Relaxed crystal structures

Ba3AsN (Pnma), relaxed in r2SCAN:
{"group": "Pnma", "cell": {"a": 7.742, "b": 10.8, "c": 7.525}, "sites": [["Ba", "4c", 0.0241, 0.25, 0.0766], ["Ba", "8d", 0.2035, 0.0408, 0.7046], ["As", "4c", 0.4512, 0.25, -0.013], ["N", "4a", 0, 0, 0]]}

Cs2SnAs2 (Ibam), relaxed in r2SCAN:
{"group": "Ibam", "cell": {"a": 14.848, "b": 7.814, "c": 6.989}, "sites": [["Cs", "8j", 0.3537, 0.1618, 0], ["Sn", "4a", 0, 0, 0.25], ["As", "8j", 0.098, 0.1733, 0]]}

Cs2SnSbAs (C2/m), relaxed in r2SCAN:
{"group": "I2/m", "cell": {"a": 15.227, "b": 7.251, "c": 8.012, "beta": 93.81}, "sites": [["Cs", "4i", 0.3449, 0, 0.1653], ["Cs", "4i", 0.3666, 0.5, 0.8389], ["Sn", "4g", 0, 0.2395, 0], ["As", "4i", 0.097, 0, 0.1791], ["Sb", "4i", 0.1035, 0.5, 0.8307]]}

Cs2SnBiAs (C2/m), relaxed in r2SCAN:
{"group": "I2/m", "cell": {"a": 15.329, "b": 7.336, "c": 8.082, "beta": 94.35}, "sites": [["Cs", "4i", 0.3432, 0, 0.1689], ["Cs", "4i", 0.371, 0.5, 0.8417], ["Sn", "4g", 0, 0.2365, 0], ["As", "4i", 0.0969, 0, 0.1789], ["Bi", "4i", 0.1065, 0.5, 0.8285]]}

Cs2TlAsTe (C2/m), relaxed in r2SCAN:
{"group": "I2/m", "cell": {"a": 15.247, "b": 7.447, "c": 7.963, "beta": 93.23}, "sites": [["Cs", "4i", 0.351, 0, 0.1791], ["Cs", "4i", 0.3619, 0.5, 0.8344], ["Tl", "4g", 0, 0.2229, 0], ["As", "4i", 0.1035, 0, 0.1915], ["Te", "4i", 0.1037, 0.5, 0.8156]]}

Cs4Sn2Bi3As (Cm), relaxed in r2SCAN:
{"group": "Im", "cell": {"a": 15.649, "b": 7.513, "c": 8.189, "beta": 92.22}, "sites": [["Cs", "2a", 0.345, 0, 0.167], ["Cs", "2a", 0.64, 0, 0.8276], ["Cs", "2a", 0.8662, 0, 0.3108], ["Cs", "2a", 0.1345, 0, 0.6506], ["Sn", "4b", 0.0027, 0.2427, -0.0077], ["As", "2a", 0.0955, 0, 0.1545], ["Bi", "2a", 0.8926, 0, 0.8008], ["Bi", "2a", 0.6111, 0, 0.3282], ["Bi", "2a", 0.3967, 0, 0.6676]]}

Cs2SnBiAs (Pbam), relaxed in r2SCAN:
{"group": "Pbam", "cell": {"a": 15.367, "b": 8.098, "c": 7.341}, "sites": [["Cs", "4g", 0.3506, 0.1591, 0], ["Cs", "4h", 0.3669, 0.8284, 0.5], ["Sn", "4e", 0, 0, 0.2345], ["As", "4g", 0.0916, 0.1765, 0], ["Bi", "4h", 0.1125, 0.8303, 0.5]]}

Cs2SnBiAs (Ima2), relaxed in r2SCAN:
{"group": "Ima2", "cell": {"a": 7.319, "b": 15.404, "c": 8.133}, "sites": [["Cs", "4b", 0.25, 0.3493, 0.168], ["Cs", "4b", 0.25, 0.6334, 0.8308], ["Sn", "4a", 0, 0, 0.0033], ["As", "4b", 0.25, 0.093, 0.1646], ["Bi", "4b", 0.25, 0.8882, 0.8221]]}
